Relaxed structures from a DFT study of interstitial H in amorphous In-Ga-Zn oxide (In:Ga:Zn = 2:1:2)

They can include metastable forms and reference structures, such as a clean host or a free molecule. Learned potentials proposed many of the starting structures, and made any amorphous part.

A periodic cell (Ga14HIn28O91Zn28, charge +1), relaxed in r2SCAN:
162
Lattice="12.7228 0 0 0 12.7228 0 0 0 12.7228" pbc="T T T"
Zn 5.896 5.625 0.051
Zn 8.929 0.813 0.181
O 4.899 9.128 0.201
Zn 0.956 6.761 0.319
Ga 4.755 11.195 0.298
O 5.269 0.586 0.406
In 8.166 3.684 0.378
Ga 1.938 12.629 0.417
O 12.561 2.568 0.517
O 3.31 3.859 0.531
O 6.087 3.734 0.591
In 8.52 6.976 0.621
O 7.722 9.092 0.591
Ga 1.634 2.892 0.672
Zn 1.431 9.681 0.707
O 2.972 11.138 0.751
O 7.997 12.014 0.922
O 12.438 8.11 1.15
Ga 11.439 12.241 1.106
O 2.549 1.382 1.338
O 9.225 5.114 1.331
O 10.552 10.555 1.317
In 4.6 2.39 1.371
Ga 8.672 10.448 1.452
O 0.5 12.073 1.456
O 6.48 6.686 1.578
O 2.431 6.841 1.639
O 7.943 1.954 1.689
Zn 3.049 5.093 2.047
In 5.915 8.772 2.019
O 10.565 0.815 2.051
O 5.466 11.01 2.055
In 6.54 0.214 2.155
Zn 11.776 2.468 2.227
O 1.482 3.906 2.362
O 9.607 7.6 2.421
Ga 11.461 7.805 2.655
O 1.758 9.584 2.713
Zn 3.591 10.745 2.917
Ga 2.587 7.955 3.07
Zn 1.181 0.012 3.161
O 5.157 1.601 3.249
In 9.169 1.724 3.347
In 9.803 5.374 3.27
O 8.654 10.302 3.305
O 4.228 8.764 3.41
O 10.555 3.402 3.454
O 4.325 4.992 3.452
O 11.715 6.19 3.462
In 6.218 5.895 3.574
O 0.265 1.688 3.71
O 6.796 8.034 3.828
Zn 10.568 10.796 3.774
O 7.564 0.413 4.029
Ga 1.333 3.189 4.007
Zn 8.68 8.367 3.975
O 11.643 9.093 3.97
O 12.21 11.815 4.005
O 2.825 12.14 4.026
Zn 0.617 10.214 4.14
O 7.981 5.051 4.252
Zn 3.625 1.16 4.518
O 2.059 7.1 4.661
Zn 0.211 6.132 4.923
Zn 6.312 1.651 5.047
Zn 3.436 5.586 5.078
O 5.855 10.663 5.129
In 7.818 11.315 5.062
O 10.05 1.469 5.217
O 2.575 2.635 5.228
O 0.344 4.237 5.204
In 11.96 0.701 5.318
Zn 11.205 3.45 5.395
In 5.476 8.566 5.389
O 5.247 6.392 5.52
O 9.399 7.627 5.574
O 9.777 10.67 5.636
In 11.077 8.779 6.019
O 4.891 0.774 6.063
Zn 8.267 4.506 6.106
O 0.767 10.031 6.068
O 7.383 2.732 6.264
In 4.281 11.383 6.297
O 12.553 7.316 6.433
In 1.834 8.315 6.46
O 10.12 4.472 6.575
O 3.781 9.178 6.586
Zn 8.87 1.57 6.737
O 2.667 5.222 6.847
O 12.303 2.24 6.904
O 8.064 12.457 6.877
In 1.374 3.467 7.01
Zn 8.233 7.357 7.029
O 11.781 12.359 7.061
O 6.662 8.563 7.212
In 5.461 5.359 7.319
O 2.806 12.33 7.335
O 7.507 5.636 7.63
In 0.951 11.522 7.606
In 9.944 11.401 7.651
In 4.095 1.49 7.925
O 5.029 3.461 7.908
O 10.68 9.468 7.92
O 5.329 11.052 8.201
O 9.894 1.906 8.349
Zn 6.798 2.819 8.273
Zn 12.573 6.68 8.265
Ga 6.877 12.057 8.27
O 12.721 4.752 8.374
Ga 11.691 1.137 8.484
In 10.702 3.897 8.473
Ga 2.797 6.081 8.495
O 4.498 6.713 8.523
O 1.683 7.573 8.459
O 2.345 2.473 8.585
In 4.882 8.788 8.578
O 6.222 0.964 8.84
Zn 7.667 9.129 8.943
O 8.942 7.616 9.04
O 8.196 10.967 9.022
O 0.597 0.413 9.101
O 0.406 10.356 9.192
O 8.055 3.614 9.435
O 10.706 12.374 9.422
Ga 10.425 8.679 9.531
In 8.199 5.682 9.791
O 3.364 9.594 9.793
Zn 3.983 11.37 9.781
O 3.77 0.555 9.943
O 11.928 7.614 9.919
O 11.856 2.603 9.977
O 2.357 5.171 9.973
O 10.269 5.224 10.025
Ga 1.991 1.259 10.094
O 6.318 8.513 10.117
Zn 8.877 2.038 10.16
In 1.398 8.922 10.212
In 0.6 4.105 10.337
Zn 9.235 11.732 10.613
In 12.405 11.755 10.633
O 10.143 9.963 10.851
O 8.005 0.489 11.022
In 5.833 0.72 11.007
O 5.314 2.828 11.034
Ga 11.24 6.278 11.14
In 3.7 4.173 11.157
O 1.935 2.781 11.334
O 5.482 11.308 11.32
O 1.415 0.052 11.445
O 4.466 6.043 11.675
Zn 6.441 9.47 11.691
Zn 11.404 2.024 11.811
H 5.781 3.185 11.849
O 7.68 5.645 11.821
O 0.015 5.509 11.853
O 0.211 10.15 11.938
O 9.506 2.514 12.01
O 1.965 8.162 12.047
O 11.045 0.016 12.09
O 10.181 7.404 12.108
Zn 3.817 7.737 12.112
In 11.191 9.197 12.516

A periodic cell (Ga14HIn28O91Zn28, charge +1), relaxed in HSE06:
162
Lattice="12.7228 0 0 0 12.7228 0 0 0 12.7228" pbc="T T T"
Zn 5.926 5.617 0.045
Zn 8.909 0.814 0.172
O 4.873 9.122 0.238
Zn 0.914 6.787 0.308
Ga 4.747 11.218 0.318
O 5.282 0.587 0.406
In 8.17 3.677 0.392
Ga 1.927 12.634 0.41
O 12.565 2.59 0.517
O 6.104 3.715 0.57
O 3.317 3.837 0.552
In 8.518 6.984 0.614
O 7.707 9.094 0.612
Ga 1.637 2.889 0.684
Zn 1.399 9.709 0.71
O 2.965 11.152 0.751
O 7.999 12.02 0.953
Ga 11.424 12.228 1.079
O 12.407 8.112 1.157
O 2.547 1.379 1.326
O 9.207 5.123 1.32
O 10.536 10.549 1.286
In 4.611 2.378 1.357
O 0.483 12.082 1.439
Ga 8.665 10.448 1.462
O 6.487 6.693 1.584
O 2.463 6.87 1.598
O 7.954 1.955 1.701
O 10.573 0.8 2.046
Zn 3.049 5.102 2.041
In 5.912 8.779 2.028
O 5.465 11.024 2.061
In 6.543 0.219 2.164
Zn 11.772 2.454 2.223
O 1.49 3.91 2.369
O 9.595 7.595 2.42
Ga 11.44 7.81 2.664
O 1.74 9.576 2.712
Zn 3.576 10.752 2.912
Zn 1.156 0.02 3.146
Ga 2.593 7.965 3.059
O 5.164 1.604 3.233
In 9.793 5.365 3.246
In 9.186 1.698 3.339
O 8.663 10.308 3.315
O 10.533 3.399 3.436
O 4.328 5.048 3.445
O 4.224 8.781 3.406
O 11.685 6.199 3.478
In 6.221 5.913 3.576
O 0.25 1.697 3.72
O 6.777 8.043 3.832
Zn 10.573 10.794 3.8
O 7.572 0.412 4.031
Ga 1.33 3.187 4.008
Zn 8.665 8.363 3.968
O 11.633 9.087 3.991
O 12.214 11.817 4.021
O 2.803 12.155 3.993
O 7.983 5.078 4.245
Zn 0.616 10.212 4.161
Zn 3.629 1.143 4.514
O 2.059 7.117 4.649
Zn 0.209 6.136 4.921
Zn 6.32 1.64 5.063
Zn 3.448 5.619 5.084
In 7.829 11.326 5.07
O 10.072 1.467 5.203
O 2.563 2.62 5.222
O 0.348 4.238 5.202
O 5.881 10.658 5.166
In 11.971 0.701 5.327
Zn 11.208 3.451 5.369
In 5.485 8.566 5.402
O 5.265 6.392 5.534
O 9.364 7.631 5.583
O 9.768 10.663 5.649
In 11.041 8.743 6.019
O 4.889 0.762 6.063
Zn 8.28 4.502 6.094
O 0.843 10.051 6.076
O 7.408 2.723 6.264
In 4.316 11.366 6.339
O 12.558 7.337 6.424
In 1.848 8.319 6.458
O 10.133 4.455 6.573
O 3.801 9.162 6.586
Zn 8.905 1.576 6.738
O 2.656 5.223 6.84
O 12.31 2.243 6.911
O 8.092 12.465 6.878
In 1.388 3.46 6.997
Zn 8.215 7.346 7.052
O 11.804 12.358 7.059
O 6.645 8.544 7.227
In 5.471 5.357 7.324
O 2.83 12.308 7.344
O 7.509 5.61 7.634
In 9.971 11.389 7.647
In 0.97 11.521 7.617
O 5.024 3.45 7.841
In 4.095 1.486 7.918
O 10.69 9.457 7.909
O 5.369 11.05 8.206
Zn 6.784 2.812 8.257
Zn 12.586 6.69 8.255
Ga 6.906 12.065 8.269
O 9.909 1.935 8.368
In 10.771 3.893 8.444
O 0.031 4.758 8.375
O 1.698 7.568 8.449
Ga 11.703 1.137 8.489
Ga 2.797 6.064 8.49
O 4.498 6.689 8.524
O 2.348 2.457 8.56
In 4.877 8.759 8.584
O 6.228 0.954 8.845
O 8.926 7.609 9.045
Zn 7.655 9.135 8.95
O 8.221 10.966 9.002
O 0.606 0.413 9.101
O 0.423 10.364 9.204
O 10.723 12.369 9.406
O 7.954 3.603 9.502
Ga 10.413 8.67 9.518
O 3.355 9.619 9.721
In 8.208 5.651 9.786
Zn 4.015 11.378 9.76
O 3.776 0.565 9.931
O 11.902 7.597 9.897
O 11.885 2.613 9.977
O 2.38 5.148 9.965
O 10.267 5.2 9.99
Ga 2.001 1.267 10.088
O 6.303 8.533 10.114
Zn 8.867 2.062 10.169
In 1.435 8.934 10.19
In 0.617 4.112 10.339
Zn 9.249 11.735 10.594
In 12.419 11.763 10.629
O 10.127 9.942 10.84
O 8 0.487 11.023
In 5.831 0.719 11.002
O 5.274 2.812 11.052
Ga 11.222 6.269 11.111
In 3.693 4.176 11.19
O 1.94 2.788 11.332
O 5.459 11.315 11.339
O 1.419 0.061 11.438
Zn 6.378 9.451 11.705
Zn 11.406 2.036 11.813
H 5.772 3.175 11.837
O 0.003 5.516 11.826
O 7.691 5.675 11.81
O 4.432 6.028 11.752
O 0.179 10.17 11.946
O 9.502 2.52 12.02
O 1.927 8.183 12.033
O 11.045 0.022 12.071
O 10.188 7.391 12.111
Zn 3.745 7.68 12.292
In 11.178 9.191 12.498

A periodic cell (Ga14HIn28O91Zn28, charge -1), relaxed in r2SCAN:
162
Lattice="12.7228 0 0 0 12.7228 0 0 0 12.7228" pbc="T T T"
Zn 5.872 5.705 0.051
O 4.944 9.086 0.148
Ga 4.646 10.979 0.249
Zn 8.893 0.883 0.252
Zn 0.995 6.803 0.255
In 8.1 3.743 0.4
Ga 1.833 12.601 0.387
O 5.286 0.851 0.464
O 12.515 2.587 0.536
O 3.347 3.775 0.57
In 8.551 7.014 0.591
O 7.76 9.139 0.56
O 2.882 11.114 0.646
Ga 1.625 2.827 0.7
Zn 1.396 9.643 0.699
O 7.941 12.023 0.887
O 12.451 8.175 1.114
Ga 11.363 12.295 1.109
O 6.191 4.151 1.222
O 9.305 5.149 1.253
O 10.528 10.582 1.293
O 2.375 1.282 1.449
O 0.409 12.012 1.437
In 4.801 2.618 1.514
O 6.534 6.822 1.516
Ga 8.664 10.491 1.457
O 7.884 2.004 1.724
O 2.317 6.823 1.699
Zn 3.006 5.102 1.995
In 5.918 8.801 2.017
O 5.362 11.013 2.009
In 6.471 0.198 2.114
O 10.435 0.837 2.069
Zn 11.663 2.454 2.222
O 1.469 3.905 2.344
O 9.656 7.642 2.382
Ga 11.504 7.874 2.641
O 1.775 9.598 2.717
Zn 1.196 0.161 3.024
Zn 3.554 10.748 2.95
Ga 2.577 7.96 3.076
In 9.867 5.423 3.195
O 5.092 1.572 3.301
O 8.66 10.299 3.302
O 4.293 4.975 3.406
In 6.232 5.8 3.38
O 11.772 6.249 3.432
O 4.227 8.76 3.409
In 9.005 1.838 3.506
O 10.508 3.434 3.48
O 0.206 1.741 3.701
O 6.808 8.05 3.795
Zn 10.567 10.849 3.756
Zn 8.69 8.342 3.948
O 7.505 0.316 3.959
Ga 1.31 3.212 3.994
O 11.682 9.16 3.954
O 12.216 11.855 3.974
O 2.729 12.129 4.004
Zn 0.669 10.324 4.129
O 8.051 5.291 4.198
Zn 3.562 1.099 4.56
O 2.081 7.112 4.68
Zn 0.207 6.161 4.938
Zn 6.245 1.609 5.002
Zn 3.457 5.596 5.05
In 7.812 11.316 5.072
O 10.091 1.431 5.249
O 2.537 2.617 5.218
O 0.346 4.265 5.207
O 5.855 10.63 5.157
In 11.988 0.692 5.315
Zn 11.207 3.426 5.399
O 5.291 6.354 5.432
In 5.511 8.517 5.362
O 7.695 2.724 5.502
O 9.483 7.706 5.549
O 9.786 10.773 5.618
Zn 8.31 4.529 5.99
In 11.148 8.869 6.005
O 4.891 0.723 6.074
O 0.787 10.035 6.064
O 12.575 7.352 6.448
In 4.327 11.323 6.385
In 1.869 8.319 6.463
O 10.148 4.5 6.56
O 3.846 9.126 6.632
Zn 8.793 1.671 6.721
O 2.717 5.225 6.835
O 12.321 2.263 6.915
O 7.996 12.519 6.896
In 1.403 3.485 7.004
Zn 8.339 7.339 6.992
O 11.807 12.367 7.067
In 5.561 5.274 7.188
O 6.756 8.569 7.183
O 2.798 12.313 7.284
O 7.585 5.627 7.546
In 9.915 11.503 7.631
O 5.154 3.366 7.736
In 0.957 11.504 7.651
O 10.565 9.533 7.863
In 4.115 1.437 7.953
O 9.862 1.956 8.325
Zn 12.663 6.71 8.283
O 5.315 11.027 8.317
Ga 6.855 12.108 8.348
O 0.031 4.773 8.375
Ga 11.703 1.177 8.473
In 10.72 3.932 8.459
Ga 2.903 6.085 8.495
O 4.655 6.584 8.488
O 1.778 7.583 8.455
O 2.362 2.461 8.565
In 5.075 8.66 8.574
O 6.168 0.981 8.918
Zn 7.824 9.17 8.9
O 9.043 7.616 8.987
O 8.207 11.034 9.046
O 0.609 0.404 9.085
O 0.235 10.246 9.119
Zn 6.36 3.036 9.175
O 10.697 12.446 9.408
O 8.081 3.699 9.467
Ga 10.525 8.738 9.485
In 8.242 5.761 9.796
O 2.457 5.113 9.933
O 11.947 7.615 9.887
Zn 3.961 11.261 9.893
O 3.758 0.617 10.004
O 11.87 2.621 9.964
O 10.291 5.224 10.037
Ga 1.989 1.266 10.111
O 6.551 8.479 10.126
O 3.707 9.042 10.063
H 2.362 11.089 10.102
Zn 8.872 2.079 10.166
In 1.563 9.119 10.206
In 0.654 4.126 10.328
In 12.371 11.764 10.601
Zn 9.249 11.819 10.652
O 10.176 10.015 10.804
O 5.468 2.948 10.947
O 7.978 0.545 11.037
In 5.759 0.811 11.117
Ga 11.268 6.31 11.113
In 3.783 4.114 11.196
O 1.948 2.812 11.363
O 5.447 11.351 11.363
O 1.182 0.259 11.503
O 4.392 6.036 11.746
Zn 3.891 7.854 11.668
Zn 6.536 9.486 11.677
Zn 11.382 2.048 11.807
O 0.044 5.537 11.82
O 7.657 5.671 11.817
O 0.211 10.201 11.902
O 9.469 2.569 12.037
O 1.979 8.21 12.04
O 10.951 0.035 12.078
O 10.197 7.444 12.066
In 11.191 9.247 12.486

A periodic cell (Ga14HIn28O91Zn28, charge -1), relaxed in HSE06:
162
Lattice="12.7228 0 0 0 12.7228 0 0 0 12.7228" pbc="T T T"
Zn 5.908 5.722 0.023
O 4.93 9.083 0.156
Zn 8.877 0.889 0.259
Zn 0.972 6.813 0.263
Ga 4.621 10.967 0.259
In 8.136 3.747 0.41
Ga 1.797 12.581 0.369
O 5.312 0.872 0.469
O 12.516 2.609 0.537
O 3.358 3.735 0.592
In 8.556 7.028 0.585
O 7.742 9.145 0.578
O 2.861 11.111 0.648
Ga 1.628 2.811 0.716
Zn 1.364 9.645 0.705
O 7.934 12.027 0.911
O 6.224 4.14 1.141
O 12.425 8.188 1.118
Ga 11.339 12.28 1.084
O 9.314 5.17 1.241
O 10.504 10.574 1.259
O 2.324 1.247 1.444
O 0.377 11.993 1.421
In 4.866 2.635 1.499
O 6.544 6.826 1.527
Ga 8.653 10.493 1.468
O 7.892 2.017 1.738
O 2.288 6.807 1.719
O 10.427 0.83 2.048
Zn 3.018 5.093 1.995
In 5.898 8.796 2.012
O 5.345 11.014 2.008
In 6.462 0.19 2.118
Zn 11.65 2.44 2.215
O 1.488 3.891 2.353
O 9.646 7.648 2.38
Ga 11.486 7.888 2.647
O 1.759 9.585 2.726
Zn 3.526 10.75 2.943
Zn 1.177 0.173 2.995
Ga 2.572 7.957 3.076
In 9.863 5.42 3.177
O 5.1 1.589 3.287
O 8.664 10.311 3.312
O 4.324 5.032 3.398
In 6.243 5.861 3.411
O 11.743 6.269 3.449
O 4.22 8.758 3.401
In 9 1.832 3.506
O 10.489 3.437 3.468
O 0.186 1.746 3.707
O 6.784 8.067 3.799
Zn 10.563 10.85 3.79
Zn 8.673 8.348 3.936
O 7.5 0.311 3.953
Ga 1.303 3.202 3.996
O 11.666 9.156 3.978
O 12.208 11.858 3.98
O 2.706 12.142 3.981
Zn 0.664 10.331 4.144
O 8.056 5.304 4.183
Zn 3.568 1.086 4.55
O 2.089 7.125 4.693
Zn 0.214 6.167 4.933
Zn 6.244 1.613 5.002
Zn 3.474 5.626 5.054
In 7.813 11.334 5.08
O 10.101 1.425 5.23
O 2.522 2.597 5.213
O 0.356 4.269 5.204
O 5.874 10.628 5.194
In 11.988 0.693 5.311
Zn 11.215 3.431 5.378
In 5.51 8.526 5.378
O 7.715 2.714 5.483
O 5.306 6.364 5.459
O 9.435 7.708 5.554
O 9.761 10.76 5.637
Zn 8.324 4.523 5.974
In 11.103 8.823 6.004
O 4.886 0.715 6.073
O 0.866 10.059 6.063
O 12.574 7.371 6.438
In 4.361 11.312 6.429
In 1.878 8.331 6.468
O 10.159 4.484 6.56
O 3.863 9.119 6.644
Zn 8.818 1.669 6.715
O 2.733 5.203 6.833
O 12.329 2.263 6.909
O 8.01 12.525 6.902
In 1.418 3.473 6.993
Zn 8.303 7.332 7.006
O 11.82 12.368 7.054
In 5.563 5.265 7.198
O 6.733 8.559 7.2
O 2.833 12.279 7.328
O 7.581 5.601 7.539
In 0.97 11.516 7.636
In 9.937 11.487 7.63
O 5.17 3.351 7.7
O 10.6 9.527 7.859
In 4.123 1.43 7.953
O 9.88 1.976 8.332
Zn 12.678 6.715 8.273
O 5.345 11.025 8.335
In 10.774 3.926 8.438
O 0.059 4.773 8.373
O 1.792 7.57 8.436
Ga 6.877 12.115 8.356
Ga 11.715 1.178 8.468
O 2.372 2.445 8.541
Ga 2.902 6.065 8.489
O 4.655 6.559 8.494
In 5.069 8.629 8.586
O 6.165 0.971 8.93
Zn 7.803 9.182 8.909
O 9.02 7.617 8.986
O 8.232 11.04 9.032
O 0.619 0.406 9.071
O 0.291 10.264 9.116
Zn 6.323 3.032 9.186
O 10.72 12.438 9.388
O 8.033 3.7 9.507
Ga 10.505 8.725 9.475
In 8.263 5.741 9.786
O 2.471 5.095 9.93
O 11.923 7.604 9.862
Zn 3.977 11.275 9.894
O 3.758 0.619 9.998
O 11.894 2.628 9.96
O 10.3 5.216 10.001
Ga 1.995 1.273 10.101
O 6.532 8.511 10.134
O 3.703 9.011 10.055
Zn 8.868 2.098 10.173
In 1.591 9.145 10.217
H 2.384 11.078 10.225
In 0.665 4.133 10.331
Zn 9.275 11.834 10.643
In 12.389 11.766 10.581
O 10.161 9.995 10.789
O 5.415 2.93 10.935
O 7.978 0.55 11.04
In 5.754 0.813 11.123
Ga 11.261 6.307 11.09
In 3.769 4.114 11.227
O 1.948 2.816 11.361
O 5.437 11.364 11.393
O 1.17 0.269 11.488
Zn 3.869 7.841 11.681
Zn 6.518 9.504 11.69
Zn 11.392 2.048 11.806
O 0.037 5.546 11.797
O 7.682 5.717 11.799
O 4.368 6.022 11.796
O 0.188 10.206 11.89
O 9.473 2.575 12.044
O 1.956 8.216 12.04
O 10.948 0.03 12.055
O 10.208 7.439 12.064
In 11.181 9.248 12.466

A periodic cell (Ga14HIn28O91Zn28, charge -1), relaxed in r2SCAN:
162
Lattice="12.7228 0 0 0 12.7228 0 0 0 12.7228" pbc="T T T"
Zn 5.94 5.641 0.03
Zn 9.058 0.849 0.172
Ga 1.773 12.559 0.186
Zn 0.895 6.782 0.303
O 4.766 9.084 0.324
In 8.212 3.703 0.358
O 5.388 0.979 0.526
O 12.564 2.616 0.539
O 7.74 9.125 0.511
Ga 4.395 10.984 0.518
O 3.408 3.71 0.6
In 8.54 7 0.557
Zn 1.311 9.732 0.625
Ga 1.682 2.776 0.699
O 8.089 12.043 0.821
O 12.342 8.09 1.055
O 9.384 5.154 1.177
Ga 11.426 12.204 1.169
O 2.353 1.148 1.345
O 6.337 4.167 1.256
O 10.531 10.515 1.335
Ga 8.639 10.469 1.443
O 0.508 11.857 1.385
O 6.547 6.819 1.5
O 2.513 6.87 1.544
In 4.921 2.699 1.614
O 8.03 1.992 1.686
H 3.424 11.455 1.789
In 6.617 0.219 2.036
Zn 3.029 5.093 1.972
In 6.007 8.797 2.042
O 5.747 10.952 2.036
O 10.567 0.78 2.14
Zn 11.763 2.392 2.229
O 1.524 3.884 2.341
O 9.615 7.611 2.373
Ga 11.459 7.861 2.624
O 1.628 9.489 2.573
Zn 1.444 0.059 2.942
Ga 2.609 8.014 3.003
In 9.897 5.367 3.14
O 5.142 1.582 3.346
O 8.621 10.257 3.289
Zn 4.148 10.879 3.329
O 4.342 4.927 3.363
In 6.273 5.784 3.376
O 11.786 6.227 3.373
O 4.239 8.806 3.425
In 9.094 1.805 3.482
O 10.59 3.403 3.451
O 0.379 1.633 3.666
O 6.798 7.994 3.841
Zn 10.526 10.814 3.768
O 7.564 0.325 3.931
O 12.206 11.79 3.898
Ga 1.35 3.187 3.992
Zn 8.685 8.296 3.964
O 11.627 9.117 3.953
Zn 0.648 10.253 4.033
O 8.098 5.269 4.171
O 2.885 12.113 4.18
Zn 3.626 1.17 4.638
O 2.103 7.086 4.584
Zn 0.234 6.132 4.863
Zn 6.301 1.615 5.008
Zn 3.473 5.553 5.016
O 5.711 10.665 4.98
In 7.736 11.296 5.026
In 12.043 0.639 5.229
O 10.163 1.438 5.235
O 2.614 2.706 5.231
O 0.361 4.241 5.176
Zn 11.227 3.391 5.397
O 5.28 6.314 5.435
In 5.462 8.492 5.378
O 7.741 2.736 5.506
O 9.451 7.678 5.586
O 9.704 10.717 5.611
Zn 8.328 4.548 5.991
In 11.126 8.833 6.001
O 0.768 10.012 5.998
O 4.947 0.762 6.126
In 4.246 11.379 6.34
O 12.577 7.315 6.383
In 1.848 8.288 6.406
O 10.174 4.492 6.547
O 3.776 9.155 6.558
Zn 8.834 1.662 6.685
O 2.718 5.242 6.827
O 7.982 12.541 6.84
O 12.37 2.233 6.863
In 1.429 3.483 6.993
Zn 8.242 7.389 6.995
O 11.769 12.341 7.003
O 6.672 8.588 7.168
In 5.512 5.332 7.258
O 2.755 12.416 7.253
O 7.561 5.63 7.549
In 0.954 11.503 7.559
In 9.88 11.465 7.597
O 5.099 3.416 7.811
O 10.641 9.525 7.877
In 4.09 1.395 8.012
O 5.366 11.027 8.105
Zn 12.608 6.677 8.214
O 9.902 1.947 8.287
Ga 6.818 12.124 8.265
Ga 11.703 1.141 8.392
In 10.772 3.901 8.43
O 0.063 4.76 8.355
O 1.713 7.547 8.426
Ga 2.881 6.088 8.497
O 4.579 6.747 8.462
O 2.362 2.478 8.6
In 4.859 8.883 8.576
Zn 7.626 9.183 8.934
O 0.585 0.378 9.001
O 6.069 0.936 8.968
O 8.9 7.662 9.017
O 8.168 11.026 8.976
O 0.364 10.346 9.131
Zn 6.353 2.991 9.179
O 8.083 3.642 9.441
O 10.644 12.44 9.381
Ga 10.406 8.711 9.478
In 8.239 5.7 9.739
O 3.275 9.637 9.683
O 11.915 7.636 9.833
O 11.919 2.615 9.937
O 10.3 5.259 9.934
O 2.477 5.129 9.957
O 3.584 0.499 10.097
Ga 1.867 1.295 10.077
Zn 8.93 2.05 10.134
O 6.268 8.682 10.147
In 1.36 8.916 10.174
In 0.669 4.139 10.327
Zn 3.681 11.314 10.407
In 12.269 11.73 10.554
Zn 9.152 11.772 10.599
O 10.114 10.021 10.774
O 5.444 2.889 10.935
O 7.976 0.546 10.994
Ga 11.246 6.308 11.07
In 5.78 0.764 11.187
In 3.787 4.07 11.209
O 1.962 2.826 11.375
O 0.876 0.43 11.467
O 5.378 11.382 11.64
Zn 11.525 1.953 11.788
O 0.007 5.542 11.793
O 7.679 5.633 11.769
O 4.401 5.986 11.811
Zn 6.334 9.598 11.762
O 0.099 10.124 11.819
O 9.575 2.547 11.97
O 10.124 7.442 11.956
O 1.885 8.146 12.008
O 10.934 12.71 12.154
O 2.719 11.1 12.3
Zn 3.67 7.604 12.401
In 11.091 9.226 12.471

A periodic cell (Ga14HIn28O91Zn28, charge -1), relaxed in HSE06:
162
Lattice="12.7228 0 0 0 12.7228 0 0 0 12.7228" pbc="T T T"
Zn 5.967 5.657 0.008
Zn 9.038 0.84 0.154
Ga 1.756 12.548 0.175
Zn 0.87 6.791 0.305
O 4.756 9.078 0.333
In 8.231 3.692 0.373
O 5.414 0.954 0.52
O 12.566 2.625 0.544
O 7.726 9.12 0.532
Ga 4.389 10.979 0.519
O 3.411 3.679 0.615
In 8.54 7.004 0.558
Zn 1.293 9.735 0.628
Ga 1.681 2.767 0.709
O 8.089 12.034 0.837
O 6.343 4.12 1.145
O 12.327 8.101 1.067
Ga 11.409 12.193 1.146
O 9.368 5.16 1.181
O 2.331 1.131 1.332
O 10.52 10.507 1.304
O 0.488 11.852 1.369
O 6.55 6.809 1.524
Ga 8.639 10.46 1.451
In 4.955 2.676 1.57
O 2.496 6.862 1.555
O 8.042 1.984 1.694
H 3.412 11.47 1.77
In 6.622 0.202 2.04
Zn 3.051 5.082 1.975
In 5.994 8.793 2.041
O 5.734 10.946 2.043
O 10.576 0.762 2.142
Zn 11.76 2.379 2.231
O 1.541 3.875 2.349
O 9.604 7.612 2.373
Ga 11.441 7.867 2.63
O 1.623 9.485 2.582
Zn 1.425 0.06 2.929
Ga 2.606 8.013 3.004
In 9.884 5.362 3.132
O 5.152 1.606 3.327
O 8.632 10.271 3.296
Zn 4.119 10.87 3.32
O 10.571 3.404 3.44
O 4.362 5.007 3.372
In 6.274 5.851 3.43
O 11.752 6.24 3.395
O 4.234 8.806 3.425
In 9.107 1.783 3.472
O 0.367 1.639 3.673
O 6.782 8.02 3.849
Zn 10.533 10.821 3.794
O 7.566 0.324 3.927
O 12.217 11.791 3.915
Ga 1.348 3.183 3.995
Zn 8.677 8.307 3.959
O 11.613 9.114 3.972
Zn 0.645 10.245 4.053
O 8.095 5.285 4.17
O 2.878 12.127 4.155
Zn 3.637 1.165 4.63
O 2.1 7.107 4.596
Zn 0.233 6.138 4.864
Zn 6.303 1.629 4.997
Zn 3.484 5.598 5.035
O 5.731 10.668 5.01
In 7.741 11.312 5.03
In 12.047 0.641 5.23
O 10.175 1.435 5.219
O 2.601 2.691 5.229
O 0.367 4.245 5.173
Zn 11.231 3.396 5.382
In 5.466 8.512 5.397
O 7.751 2.733 5.509
O 5.294 6.337 5.473
O 9.422 7.687 5.593
O 9.688 10.716 5.622
Zn 8.338 4.542 5.988
In 11.1 8.801 6.002
O 0.816 10.025 6.008
O 4.949 0.764 6.125
O 12.578 7.332 6.383
In 1.854 8.299 6.417
In 4.273 11.377 6.363
O 10.183 4.478 6.553
O 3.785 9.154 6.566
Zn 8.853 1.661 6.68
O 2.712 5.238 6.83
O 7.997 12.544 6.843
O 12.375 2.238 6.86
In 1.441 3.475 6.985
Zn 8.225 7.385 7.012
O 11.782 12.345 6.996
O 6.658 8.578 7.185
In 5.521 5.34 7.28
O 2.772 12.398 7.25
O 7.563 5.619 7.559
In 0.965 11.512 7.558
In 9.899 11.456 7.592
O 5.105 3.422 7.789
O 10.665 9.525 7.867
In 4.094 1.389 8.007
O 5.393 11.017 8.104
Zn 12.62 6.68 8.21
O 9.917 1.964 8.296
Ga 6.832 12.125 8.262
Ga 11.71 1.142 8.386
In 10.815 3.899 8.416
O 0.084 4.761 8.358
O 1.722 7.546 8.424
Ga 2.878 6.077 8.497
O 4.572 6.739 8.471
O 2.371 2.463 8.576
In 4.858 8.872 8.581
Zn 7.619 9.189 8.941
O 0.588 0.386 8.992
O 6.063 0.922 8.969
O 8.898 7.666 9.018
O 8.186 11.027 8.96
O 0.401 10.363 9.139
Zn 6.315 2.988 9.192
O 10.662 12.429 9.364
O 8.034 3.648 9.486
Ga 10.404 8.711 9.464
In 8.255 5.692 9.735
O 3.283 9.63 9.68
O 11.902 7.632 9.819
O 11.937 2.628 9.937
O 10.306 5.253 9.906
O 2.488 5.111 9.954
O 3.575 0.49 10.079
Ga 1.872 1.3 10.067
Zn 8.921 2.069 10.137
O 6.257 8.7 10.146
In 1.378 8.925 10.17
In 0.677 4.146 10.331
Zn 3.678 11.31 10.415
In 12.282 11.735 10.543
Zn 9.169 11.776 10.579
O 10.104 10.001 10.767
O 5.383 2.854 10.923
O 7.975 0.545 10.99
Ga 11.238 6.307 11.05
In 5.778 0.753 11.181
In 3.774 4.068 11.234
O 1.957 2.827 11.372
O 0.878 0.424 11.451
O 5.367 11.382 11.648
Zn 11.525 1.965 11.79
O -0.001 5.547 11.774
O 7.695 5.692 11.751
Zn 6.315 9.589 11.772
O 0.083 10.128 11.809
O 4.378 5.967 11.855
O 9.57 2.551 11.975
O 10.142 7.432 11.975
O 1.866 8.145 11.999
O 10.926 12.715 12.139
O 2.71 11.094 12.301
Zn 3.643 7.593 12.427
In 11.091 9.22 12.456
